Relaxed structures from a DFT study of the C40 NbSi2(0001) / 6.7 Cl atoms per nm² / C40 NbSi2(0001) junction

They can include metastable forms and reference structures, such as a clean host or a free molecule. Learned potentials proposed many of the starting structures, and made any amorphous part.

The stack (4 Cl, 30 Nb and 60 Si atoms), relaxed in r2SCAN under constraints:
94
Lattice="8.3041 0 0 -4.1521 7.1916 0 0 0 38" pbc="T T F"
Nb 4.152 0 6.5
Si 6.886 0.059 6.5
Si 5.57 2.338 6.5
Nb 0 2.397 6.5
Si 2.734 2.456 6.5
Si 1.418 4.736 6.5
Nb 4.152 4.794 6.5
Si -1.418 4.853 6.5
Si -2.734 7.133 6.5
Nb 2.076 1.199 8.694
Si 4.912 1.199 8.694
Si 7.544 1.199 8.694
Nb -2.076 3.596 8.694
Si 0.76 3.596 8.694
Si 3.392 3.596 8.694
Si -3.392 5.993 8.694
Si -0.76 5.993 8.694
Nb 2.076 5.993 8.694
Nb 0.003 0 10.894
Si 5.562 0.062 10.873
Si 6.891 2.333 10.865
Nb 4.15 2.398 10.892
Si 1.426 2.458 10.88
Si 2.739 4.731 10.872
Nb -0.001 4.794 10.89
Si -2.74 4.86 10.871
Si -1.424 7.132 10.888
Nb -0.005 2.4 13.047
Si 6.862 0.028 13.081
Si 2.721 2.45 13.121
Si 5.599 2.366 13.07
Si -1.453 4.826 13.077
Si 1.447 4.761 13.078
Nb 4.154 4.798 13.054
Si -2.721 7.14 13.136
Nb 0.007 7.186 13.07
Si 7.679 1.045 15.181
Si 4.794 1.371 15.18
Si 0.75 3.659 15.186
Si -0.778 5.917 15.204
Nb -2.054 3.577 15.3
Si 3.47 3.632 15.309
Nb 2.069 5.993 15.313
Nb 2.068 1.222 15.361
Si 4.816 5.937 15.371
Cl -1.568 3.291 17.738
Cl 1.613 6.362 17.717
Cl 2.108 1.248 17.809
Si 4.23 4.906 18.625
Cl 0.874 3.703 19.891
Si 7.518 1.169 20.324
Si 3.796 3.376 20.278
Nb -1.905 3.745 20.27
Nb 2.044 6.103 20.302
Si -0.764 6.244 20.313
Si -3.422 6.334 20.281
Si 4.834 1.171 20.365
Nb 2.045 1.378 20.38
Nb 2.038 3.712 22.386
Si 3.468 6.036 22.449
Si 3.469 1.24 22.506
Si 0.592 1.402 22.473
Si 4.851 3.794 22.468
Si 0.621 6.168 22.47
Nb 6.202 1.295 22.593
Si -0.782 3.659 22.607
Nb -2.118 6.12 22.564
Nb -0.043 0.127 24.682
Si 2.801 0.138 24.71
Si 5.415 0.11 24.712
Si -1.358 2.523 24.73
Nb 4.121 2.533 24.693
Si 1.311 2.554 24.666
Nb -0.044 4.93 24.716
Si 2.781 4.909 24.654
Si 5.422 4.927 24.721
Nb 2.041 1.331 26.888
Si 4.775 1.272 26.888
Si -0.693 1.39 26.888
Nb -2.111 3.728 26.888
Si 0.623 3.669 26.888
Si 3.459 3.787 26.888
Nb 2.041 6.125 26.888
Si 4.775 6.066 26.888
Si -0.693 6.184 26.888
Si 3.459 1.272 29.082
Nb 6.193 1.331 29.082
Si 0.623 1.39 29.082
Si -0.693 3.669 29.082
Nb 2.041 3.728 29.082
Si 4.775 3.787 29.082
Nb -2.111 6.125 29.082
Si 3.459 6.066 29.082
Si 0.623 6.184 29.082

The stack (4 Cl, 31 Nb and 62 Si atoms), relaxed in r2SCAN under constraints:
97
Lattice="8.3041 0 0 -4.1521 7.1916 0 0 0 38" pbc="T T F"
Nb 4.152 0 6.5
Si 6.886 0.059 6.5
Si 5.57 2.338 6.5
Nb 0 2.397 6.5
Si 2.734 2.456 6.5
Si 1.418 4.736 6.5
Nb 4.152 4.794 6.5
Si -1.418 4.853 6.5
Si -2.734 7.133 6.5
Nb 2.076 1.199 8.694
Si 4.912 1.199 8.694
Si 7.544 1.199 8.694
Nb -2.076 3.596 8.694
Si 0.76 3.596 8.694
Si 3.392 3.596 8.694
Si -3.392 5.993 8.694
Si -0.76 5.993 8.694
Nb 2.076 5.993 8.694
Nb 8.301 0.001 10.872
Si 5.554 0.065 10.871
Si 6.87 2.334 10.882
Nb 4.158 2.399 10.904
Si 1.43 2.464 10.87
Si 2.743 4.733 10.884
Nb -0.008 4.791 10.896
Si -2.738 4.852 10.897
Si -1.405 7.123 10.871
Si 6.863 0.029 13.048
Nb 0.005 2.409 13.012
Si -2.72 7.154 13.024
Nb 4.153 0.005 13.078
Si 2.726 2.465 13.102
Si -1.428 4.815 13.135
Si 1.432 4.758 13.086
Nb 4.145 4.782 13.097
Si 5.579 2.365 13.178
Si 7.571 1.135 15.114
Si -3.49 6.185 15.143
Nb 2.027 1.209 15.209
Si 0.847 3.581 15.198
Si -0.879 6.065 15.241
Nb 2.094 6.007 15.272
Si 4.832 1.173 15.356
Si 3.389 3.547 15.383
Nb -1.987 3.562 15.462
Si 0.127 4.921 16.942
Cl 1.703 1.639 17.655
Nb 4.208 2.382 17.728
Cl 5.342 4.67 17.731
Cl 2.772 6.273 17.699
Cl 6.747 2.178 17.795
Si 0.069 7.001 18.442
Si 3.362 3.673 20.036
Nb 2.042 1.178 20.133
Nb 6.192 3.581 20.055
Si 0.642 3.674 20.126
Nb 2.05 6.06 20.14
Si 4.777 1.293 20.24
Si -0.74 5.833 20.235
Si -0.591 1.178 20.329
Si 4.734 6.037 20.294
Si -0.701 3.536 22.311
Si 4.787 3.674 22.28
Si 0.641 6.08 22.346
Si 3.44 1.134 22.351
Nb 6.192 1.211 22.404
Si 0.693 1.272 22.392
Nb 2.052 3.604 22.359
Si 3.41 5.947 22.383
Nb -2.108 6.015 22.413
Nb 4.125 2.413 24.534
Nb -0.033 4.805 24.544
Si 2.813 0.01 24.579
Si 5.432 0.011 24.573
Nb 8.274 0.011 24.559
Si -1.338 2.418 24.559
Si 1.286 2.426 24.568
Si 2.802 4.791 24.565
Si 5.427 4.794 24.56
Nb 2.045 1.21 26.747
Si 4.779 1.151 26.747
Si -0.689 1.269 26.747
Si 0.627 3.548 26.747
Nb 6.197 3.607 26.747
Si 3.463 3.666 26.747
Si 4.779 5.945 26.747
Nb 2.045 6.004 26.747
Si -0.689 6.063 26.747
Si 3.463 1.151 28.941
Nb 6.197 1.21 28.941
Si 0.627 1.269 28.941
Si -0.689 3.548 28.941
Nb 2.045 3.607 28.941
Si 4.779 3.666 28.941
Si 3.463 5.945 28.941
Nb -2.107 6.004 28.941
Si 0.627 6.063 28.941

The stack (4 Cl, 32 Nb and 64 Si atoms), relaxed in r2SCAN under constraints:
100
Lattice="8.3041 0 0 -4.1521 7.1916 0 0 0 38" pbc="T T F"
Nb 4.152 0 6.5
Si 6.886 0.059 6.5
Si 5.57 2.338 6.5
Nb 0 2.397 6.5
Si 2.734 2.456 6.5
Si 1.418 4.736 6.5
Nb 4.152 4.794 6.5
Si -1.418 4.853 6.5
Si -2.734 7.133 6.5
Nb 2.076 1.199 8.694
Si 4.912 1.199 8.694
Si 7.544 1.199 8.694
Nb -2.076 3.596 8.694
Si 0.76 3.596 8.694
Si 3.392 3.596 8.694
Si -3.392 5.993 8.694
Si -0.76 5.993 8.694
Nb 2.076 5.993 8.694
Si 5.555 0.057 10.891
Si 6.875 2.327 10.873
Nb 4.15 2.398 10.894
Si 1.415 2.463 10.868
Si 2.733 4.731 10.871
Nb -0.005 4.795 10.887
Si -2.728 4.862 10.872
Si -1.402 7.133 10.89
Nb 4.153 7.189 10.898
Nb -0.012 2.4 13.028
Nb 4.151 4.79 13.037
Nb 4.154 0.008 13.126
Si 6.876 0.041 13.111
Si 5.583 2.349 13.091
Si 2.7 2.4 13.088
Si -1.446 4.836 13.07
Si 1.436 4.763 13.086
Si -2.718 7.156 13.105
Si 3.425 3.524 15.147
Si 7.651 1.13 15.233
Si 0.635 3.699 15.172
Si -3.418 6.056 15.199
Si 5.062 1.2 15.35
Nb 6.214 3.603 15.276
Si -0.739 5.911 15.319
Nb 2.089 5.953 15.325
Nb 2.087 1.219 15.358
Si 0.122 7.075 17.179
Nb 4.064 2.559 17.415
Cl 2.984 4.936 17.62
Cl 1.538 1.983 17.764
Cl -2.053 3.614 17.767
Cl 6.989 0.729 19.373
Nb 4.586 0.126 19.72
Si 2.287 1.039 20.035
Si 4.214 2.681 20.103
Si 0.376 4.787 20.148
Nb 6.558 1.235 21.826
Nb 2.383 3.627 21.831
Si 5.218 3.866 21.827
Nb -1.683 6.095 21.825
Si 0.9 1.238 21.907
Si -0.372 3.472 21.872
Si 3.86 6.022 21.902
Si 1.129 6.066 21.946
Si 3.902 1.187 22.017
Si 3.825 3.6 24.011
Si 1.004 3.712 24.037
Si -0.334 5.976 24.038
Si -3.136 6.128 24.035
Si -0.38 1.185 24.092
Nb 2.403 1.264 24.062
Si 5.19 1.348 24.1
Nb -1.744 3.646 24.08
Nb 2.425 6.049 24.117
Nb 4.489 0.055 26.25
Nb 4.485 4.856 26.244
Si 1.657 0.06 26.262
Si 7.332 0.058 26.281
Nb 0.339 2.458 26.255
Si 3.171 2.458 26.255
Si 5.802 2.473 26.28
Si 1.647 4.848 26.27
Si -0.978 4.851 26.262
Si 0.995 1.2 28.449
Si 3.831 1.318 28.449
Nb 6.565 1.259 28.449
Si 5.147 3.597 28.449
Si -0.321 3.715 28.449
Nb 2.413 3.656 28.449
Si 0.995 5.995 28.449
Nb -1.739 6.053 28.449
Si 3.831 6.112 28.449
Si -0.321 1.2 30.643
Nb 2.413 1.259 30.643
Si 5.147 1.318 30.643
Si 3.831 3.597 30.643
Nb -1.739 3.656 30.643
Si 0.995 3.715 30.643
Si -0.321 5.995 30.643
Si -3.157 6.112 30.643
Nb 2.413 6.053 30.643

The stack (4 Cl, 29 Nb and 58 Si atoms), relaxed in r2SCAN under constraints:
91
Lattice="8.3041 0 0 -4.1521 7.1916 0 0 0 38" pbc="T T F"
Nb 4.152 0 6.5
Si 6.886 0.059 6.5
Si 5.57 2.338 6.5
Nb 0 2.397 6.5
Si 2.734 2.456 6.5
Si 1.418 4.736 6.5
Nb 4.152 4.794 6.5
Si -1.418 4.853 6.5
Si -2.734 7.133 6.5
Nb 2.076 1.199 8.694
Si 4.912 1.199 8.694
Si 7.544 1.199 8.694
Nb -2.076 3.596 8.694
Si 0.76 3.596 8.694
Si 3.392 3.596 8.694
Si -3.392 5.993 8.694
Si -0.76 5.993 8.694
Nb 2.076 5.993 8.694
Si 5.557 0.047 10.901
Si 6.909 2.329 10.893
Nb 4.154 2.399 10.915
Si 1.396 2.472 10.89
Si -2.742 4.841 10.902
Nb 0.011 4.808 10.855
Si 2.75 4.755 10.914
Si -1.413 7.144 10.894
Nb 4.148 7.182 10.853
Si 1.356 0.106 13.035
Si 6.935 0.091 13.034
Si -1.351 4.684 13.026
Si 5.567 2.244 13.111
Nb 0.005 2.403 13.128
Si 2.731 2.557 13.1
Si 1.374 4.728 13.067
Nb 4.204 4.812 13.1
Nb -0.054 7.18 13.073
Si -2.051 5.982 14.833
Si 2.041 6.071 14.877
Nb 2.166 1.276 15.231
Si 3.585 3.427 15.231
Nb 6.168 3.498 15.243
Si 4.81 1.246 15.253
Cl 0.031 2.417 15.757
Cl 2.254 0.891 17.736
Cl -2.228 3.883 17.753
Cl 2.135 5.368 17.926
Nb 2.104 1.078 20.238
Nb 2.101 5.991 20.211
Si 4.963 1.11 20.29
Si 7.565 1.124 20.296
Nb 6.246 3.529 20.266
Si 3.627 3.303 20.391
Si 0.59 3.403 20.352
Si -0.58 5.897 20.401
Si 4.778 5.983 20.403
Si 3.505 1.075 22.458
Si 0.696 1.202 22.455
Si -0.676 3.464 22.508
Nb 2.1 3.534 22.488
Si 4.882 3.606 22.512
Nb -2.051 5.936 22.541
Si 3.469 5.868 22.502
Si 0.723 5.995 22.508
Nb 6.257 1.131 22.576
Si -1.282 2.335 24.725
Si 1.339 2.337 24.693
Nb 4.178 2.336 24.693
Nb 0.022 4.733 24.697
Si 2.852 4.719 24.708
Si 5.488 4.742 24.721
Si -1.288 7.137 24.707
Si 1.33 7.134 24.725
Nb 4.172 7.132 24.691
Nb 2.101 1.141 26.894
Si 4.835 1.082 26.894
Si -0.633 1.2 26.894
Si 0.683 3.479 26.894
Nb 6.253 3.538 26.894
Si 3.519 3.597 26.894
Nb 2.101 5.935 26.894
Si 4.835 5.877 26.894
Si -0.633 5.994 26.894
Si 3.519 1.082 29.088
Nb 6.253 1.141 29.088
Si 0.683 1.2 29.088
Si -0.633 3.479 29.088
Nb 2.101 3.538 29.088
Si 4.835 3.597 29.088
Nb -2.051 5.935 29.088
Si 3.519 5.877 29.088
Si 0.683 5.994 29.088

One of the parted halves (2 Cl, 16 Nb and 32 Si atoms), relaxed in r2SCAN with the first 18 atoms held:
50
Lattice="8.3041 0 0 -4.1521 7.1916 0 0 0 38" pbc="T T F"
Nb 4.152 0 6.5
Si 6.886 0.059 6.5
Si 5.57 2.338 6.5
Nb 0 2.397 6.5
Si 2.734 2.456 6.5
Si 1.418 4.736 6.5
Nb 4.152 4.794 6.5
Si -1.418 4.853 6.5
Si -2.734 7.133 6.5
Nb 2.076 1.199 8.694
Si 4.912 1.199 8.694
Si 7.544 1.199 8.694
Nb -2.076 3.596 8.694
Si 0.76 3.596 8.694
Si 3.392 3.596 8.694
Si -3.392 5.993 8.694
Si -0.76 5.993 8.694
Nb 2.076 5.993 8.694
Si 5.566 0.06 10.879
Si 6.892 2.33 10.867
Nb 4.148 2.398 10.899
Si 1.424 2.457 10.886
Si 2.734 4.732 10.878
Nb -0.002 4.795 10.883
Si -2.733 4.859 10.876
Si -1.421 7.135 10.887
Nb 4.15 7.19 10.895
Nb -0.004 2.41 13.048
Nb 4.159 4.783 13.049
Nb 4.144 0.009 13.072
Si 6.877 0.057 13.097
Si 5.611 2.381 13.074
Si 2.722 2.46 13.136
Si -1.441 4.822 13.08
Si 1.427 4.752 13.082
Si -2.723 7.126 13.122
Si -0.486 1.083 15.229
Si 4.805 1.314 15.158
Si 0.647 3.728 15.212
Nb 2.119 1.222 15.32
Nb 6.207 3.612 15.323
Si -0.777 5.918 15.277
Si 4.801 6.013 15.274
Nb 2.049 6.054 15.275
Si 3.348 3.746 15.356
Si 6.378 0.97 17.024
Si 0.168 6.967 17.178
Nb 4.185 2.41 17.324
Cl 1.838 1.911 17.842
Cl 5.859 4.1 17.903

One of the parted halves (2 Cl, 16 Nb and 32 Si atoms), relaxed in r2SCAN with the first 18 atoms held:
50
Lattice="8.3041 0 0 -4.1521 7.1916 0 0 0 38" pbc="T T F"
Si 0.995 1.2 28.449
Si 3.831 1.318 28.449
Nb 6.565 1.259 28.449
Si 5.147 3.597 28.449
Si -0.321 3.715 28.449
Nb 2.413 3.656 28.449
Si 0.995 5.995 28.449
Nb -1.739 6.053 28.449
Si 3.831 6.112 28.449
Si -0.321 1.2 30.643
Nb 2.413 1.259 30.643
Si 5.147 1.318 30.643
Si 3.831 3.597 30.643
Nb -1.739 3.656 30.643
Si 0.995 3.715 30.643
Si -0.321 5.995 30.643
Si -3.157 6.112 30.643
Nb 2.413 6.053 30.643
Cl 0.202 6.963 17.349
Cl 6.598 1.326 19.342
Nb 4.541 0.047 19.655
Si 2.431 1.245 20.13
Si 0.411 4.759 20.196
Nb 2.365 3.632 21.828
Nb -1.708 6.061 21.802
Si 0.889 1.182 21.888
Nb 6.558 1.239 21.889
Si 3.978 1.48 21.874
Si -0.418 3.469 21.922
Si 5.184 3.713 21.878
Si 3.841 6.017 21.876
Si 1.135 6.129 21.932
Nb 2.414 1.261 24.038
Si 3.815 3.608 24.03
Si 1.004 3.721 24.029
Si -0.347 5.987 24.016
Si -3.133 6.11 24.018
Si -0.358 1.175 24.104
Si 5.179 1.337 24.088
Nb -1.745 3.656 24.126
Nb 2.419 6.054 24.121
Si 1.663 0.061 26.246
Nb 4.486 0.057 26.246
Nb 4.49 4.859 26.249
Si 7.335 0.059 26.281
Nb 0.342 2.458 26.256
Si 3.163 2.455 26.25
Si 5.796 2.46 26.281
Si 1.646 4.849 26.269
Si -0.972 4.861 26.27

One of the parted halves (2 Cl, 16 Nb and 31 Si atoms), relaxed in r2SCAN with the first 18 atoms held:
49
Lattice="8.3041 0 0 -4.1521 7.1916 0 0 0 38" pbc="T T F"
Nb 4.152 0 6.5
Si 6.886 0.059 6.5
Si 5.57 2.338 6.5
Nb 0 2.397 6.5
Si 2.734 2.456 6.5
Si 1.418 4.736 6.5
Nb 4.152 4.794 6.5
Si -1.418 4.853 6.5
Si -2.734 7.133 6.5
Nb 2.076 1.199 8.694
Si 4.912 1.199 8.694
Si 7.544 1.199 8.694
Nb -2.076 3.596 8.694
Si 0.76 3.596 8.694
Si 3.392 3.596 8.694
Si -3.392 5.993 8.694
Si -0.76 5.993 8.694
Nb 2.076 5.993 8.694
Si 5.56 0.054 10.888
Si 6.879 2.328 10.865
Nb 4.147 2.398 10.896
Si 1.432 2.457 10.88
Si 2.734 4.733 10.878
Nb -0.005 4.793 10.882
Si -2.732 4.858 10.879
Si -1.414 7.138 10.892
Nb -4.151 7.19 10.896
Nb -0.004 2.404 13.016
Nb 4.159 4.784 13.048
Nb 4.139 0.017 13.093
Si 6.878 0.056 13.097
Si 2.722 2.446 13.143
Si 5.601 2.373 13.084
Si 1.427 4.745 13.08
Si -1.441 4.842 13.082
Si -2.731 7.147 13.129
Si -0.668 1.178 15.241
Si 0.626 3.684 15.197
Nb 2.064 1.236 15.336
Si 5.013 1.23 15.25
Nb -2.072 3.6 15.295
Si 3.405 3.711 15.345
Si -0.724 5.91 15.337
Nb 2.054 6.001 15.259
Si 4.787 6.058 15.276
Si 0.465 7.011 17.135
Nb 4.105 2.32 17.311
Cl 1.798 1.859 17.876
Cl 6.101 3.546 17.896

One of the parted halves (2 Cl, 16 Nb and 33 Si atoms), relaxed in r2SCAN with the first 18 atoms held:
51
Lattice="8.3041 0 0 -4.1521 7.1916 0 0 0 38" pbc="T T F"
Si 0.995 1.2 28.449
Si 3.831 1.318 28.449
Nb 6.565 1.259 28.449
Si 5.147 3.597 28.449
Si -0.321 3.715 28.449
Nb 2.413 3.656 28.449
Si 0.995 5.995 28.449
Nb -1.739 6.053 28.449
Si 3.831 6.112 28.449
Si -0.321 1.2 30.643
Nb 2.413 1.259 30.643
Si 5.147 1.318 30.643
Si 3.831 3.597 30.643
Nb -1.739 3.656 30.643
Si 0.995 3.715 30.643
Si -0.321 5.995 30.643
Si -3.157 6.112 30.643
Nb 2.413 6.053 30.643
Cl 0.243 6.91 17.316
Cl 6.936 0.808 19.333
Nb 4.555 0.08 19.605
Si 2.297 1.11 20.056
Si 4.274 2.64 20.118
Si 0.409 4.753 20.181
Nb 6.543 1.235 21.834
Nb 2.392 3.598 21.821
Nb -1.68 6.094 21.811
Si 0.901 1.203 21.931
Si -0.379 3.456 21.904
Si 5.215 3.851 21.866
Si 3.851 6.026 21.864
Si 1.151 6.095 21.911
Si 3.88 1.167 22.01
Si 3.819 3.604 24.018
Si 1.01 3.714 24.038
Si -0.335 5.975 24.027
Si -3.139 6.128 24.024
Si -0.388 1.181 24.094
Nb 2.401 1.268 24.08
Si 5.187 1.353 24.101
Nb -1.743 3.647 24.097
Nb 2.423 6.051 24.108
Nb 4.489 0.055 26.247
Nb 4.486 4.857 26.245
Si 1.655 0.056 26.261
Si 7.332 0.056 26.279
Nb 0.339 2.459 26.254
Si 3.173 2.459 26.262
Si 5.8 2.471 26.284
Si -0.975 4.856 26.263
Si 1.648 4.852 26.269

One of the parted halves (2 Cl, 16 Nb and 32 Si atoms), relaxed in r2SCAN with the first 18 atoms held:
50
Lattice="8.3041 0 0 -4.1521 7.1916 0 0 0 38" pbc="T T F"
Nb 4.152 0 6.5
Si 6.886 0.059 6.5
Si 5.57 2.338 6.5
Nb 0 2.397 6.5
Si 2.734 2.456 6.5
Si 1.418 4.736 6.5
Nb 4.152 4.794 6.5
Si -1.418 4.853 6.5
Si -2.734 7.133 6.5
Nb 2.076 1.199 8.694
Si 4.912 1.199 8.694
Si 7.544 1.199 8.694
Nb -2.076 3.596 8.694
Si 0.76 3.596 8.694
Si 3.392 3.596 8.694
Si -3.392 5.993 8.694
Si -0.76 5.993 8.694
Nb 2.076 5.993 8.694
Si 5.564 0.055 10.885
Si 6.878 2.33 10.862
Nb 4.148 2.395 10.895
Si 1.435 2.458 10.879
Si 2.736 4.739 10.894
Nb -0.007 4.791 10.889
Si -2.756 4.855 10.876
Si -1.422 7.134 10.887
Nb -4.149 7.191 10.894
Nb -0.01 2.411 13.001
Nb 4.146 0.007 13.075
Si 6.875 0.077 13.087
Si 5.6 2.397 13.079
Si 2.728 2.457 13.125
Si 1.429 4.712 13.094
Si -1.465 4.82 13.063
Nb 4.151 4.794 13.097
Si -2.717 7.136 13.114
Si -0.667 1.219 15.243
Si 4.997 1.269 15.217
Si -0.532 5.709 15.168
Nb 2.015 6.023 15.203
Nb 2.117 1.153 15.292
Si 0.731 3.509 15.279
Nb -2.012 3.56 15.342
Si 4.586 6.195 15.303
Si 3.328 3.689 15.389
Si -2.099 5.946 16.921
Si -0.038 7.128 17.085
Nb 4.028 2.422 17.418
Cl 6.307 2.876 17.918
Cl 2.391 2.95 18.967

One of the parted halves (2 Cl, 16 Nb and 32 Si atoms), relaxed in r2SCAN with the first 18 atoms held:
50
Lattice="8.3041 0 0 -4.1521 7.1916 0 0 0 38" pbc="T T F"
Si 0.995 1.2 28.449
Si 3.831 1.318 28.449
Nb 6.565 1.259 28.449
Si 5.147 3.597 28.449
Si -0.321 3.715 28.449
Nb 2.413 3.656 28.449
Si 0.995 5.995 28.449
Nb -1.739 6.053 28.449
Si 3.831 6.112 28.449
Si -0.321 1.2 30.643
Nb 2.413 1.259 30.643
Si 5.147 1.318 30.643
Si 3.831 3.597 30.643
Nb -1.739 3.656 30.643
Si 0.995 3.715 30.643
Si -0.321 5.995 30.643
Si -3.157 6.112 30.643
Nb 2.413 6.053 30.643
Cl 0.187 6.962 17.346
Cl 6.588 1.334 19.339
Nb 4.536 0.048 19.651
Si 2.427 1.248 20.129
Si 0.406 4.761 20.197
Nb 2.36 3.631 21.829
Nb -1.709 6.062 21.8
Si 0.885 1.179 21.889
Nb 6.556 1.239 21.888
Si 3.976 1.481 21.872
Si -0.419 3.469 21.923
Si 5.183 3.715 21.879
Si 3.837 6.017 21.873
Si 1.133 6.132 21.93
Nb 2.412 1.262 24.037
Si 3.812 3.609 24.029
Si 1.001 3.721 24.029
Si -0.351 5.988 24.015
Si -3.135 6.11 24.017
Si -0.361 1.176 24.104
Si 5.176 1.338 24.088
Nb -1.747 3.656 24.126
Nb 2.417 6.055 24.12
Si 1.662 0.061 26.246
Nb 4.485 0.057 26.246
Si 3.162 2.454 26.249
Nb 4.489 4.858 26.249
Si 7.334 0.058 26.28
Nb 0.341 2.457 26.256
Si 5.795 2.46 26.282
Si 1.645 4.848 26.269
Si -0.973 4.86 26.269

One of the parted halves (3 Cl, 16 Nb and 31 Si atoms), relaxed in r2SCAN with the first 18 atoms held:
50
Lattice="8.3041 0 0 -4.1521 7.1916 0 0 0 38" pbc="T T F"
Nb 4.152 0 6.5
Si 6.886 0.059 6.5
Si 5.57 2.338 6.5
Nb 0 2.397 6.5
Si 2.734 2.456 6.5
Si 1.418 4.736 6.5
Nb 4.152 4.794 6.5
Si -1.418 4.853 6.5
Si -2.734 7.133 6.5
Nb 2.076 1.199 8.694
Si 4.912 1.199 8.694
Si 7.544 1.199 8.694
Nb -2.076 3.596 8.694
Si 0.76 3.596 8.694
Si 3.392 3.596 8.694
Si -3.392 5.993 8.694
Si -0.76 5.993 8.694
Nb 2.076 5.993 8.694
Si 5.556 0.056 10.895
Si 6.879 2.326 10.866
Nb 4.15 2.398 10.893
Si 1.415 2.463 10.867
Si 2.728 4.731 10.872
Nb -0.005 4.793 10.888
Si -2.726 4.861 10.869
Si -1.403 7.133 10.888
Nb 4.151 7.188 10.896
Nb -0.013 2.403 13.024
Nb 4.152 4.795 13.028
Nb 4.144 0.002 13.127
Si 6.875 0.039 13.116
Si 2.695 2.398 13.082
Si 5.591 2.366 13.073
Si -1.443 4.844 13.075
Si 1.431 4.764 13.104
Si -2.719 7.147 13.104
Si 3.413 3.548 15.124
Si -0.637 1.142 15.232
Si 0.622 3.693 15.194
Si -3.435 6.047 15.206
Nb 2.076 1.222 15.341
Si 5.084 1.236 15.266
Nb 6.216 3.595 15.278
Si -0.778 5.896 15.359
Nb 2.102 5.955 15.35
Si 0.173 7.18 17.09
Nb 3.976 2.554 17.301
Cl 6.185 3.397 17.839
Cl 2.927 4.897 17.775
Cl 1.699 1.732 17.851

One of the parted halves (1 Cl, 16 Nb and 33 Si atoms), relaxed in r2SCAN with the first 18 atoms held:
50
Lattice="8.3041 0 0 -4.1521 7.1916 0 0 0 38" pbc="T T F"
Si 0.995 1.2 28.449
Si 3.831 1.318 28.449
Nb 6.565 1.259 28.449
Si 5.147 3.597 28.449
Si -0.321 3.715 28.449
Nb 2.413 3.656 28.449
Si 0.995 5.995 28.449
Nb -1.739 6.053 28.449
Si 3.831 6.112 28.449
Si -0.321 1.2 30.643
Nb 2.413 1.259 30.643
Si 5.147 1.318 30.643
Si 3.831 3.597 30.643
Nb -1.739 3.656 30.643
Si 0.995 3.715 30.643
Si -0.321 5.995 30.643
Si -3.157 6.112 30.643
Nb 2.413 6.053 30.643
Cl 6.925 0.714 19.25
Nb 4.606 0.13 19.839
Si 2.3 1.206 20.013
Si 4.241 2.721 20.059
Si 0.319 4.792 20.161
Nb 6.541 1.228 21.809
Nb 2.393 3.624 21.794
Nb -1.685 6.125 21.829
Si 0.911 1.217 21.912
Si -0.384 3.454 21.887
Si 5.222 3.864 21.86
Si 3.856 6.028 21.878
Si 1.165 6.057 21.928
Si 3.86 1.248 22.005
Si 3.821 3.607 24.012
Si 1.016 3.712 24.035
Si -0.334 5.982 24.03
Si -3.14 6.126 24.034
Si -0.383 1.185 24.089
Nb 2.406 1.26 24.073
Si 5.192 1.341 24.093
Nb -1.742 3.647 24.088
Nb 2.424 6.054 24.114
Nb 4.488 4.855 26.246
Si 1.654 0.062 26.263
Nb 4.491 0.056 26.251
Si 7.333 0.057 26.28
Nb 0.339 2.46 26.254
Si 3.174 2.457 26.26
Si 5.8 2.471 26.278
Si -0.974 4.852 26.262
Si 1.648 4.851 26.269
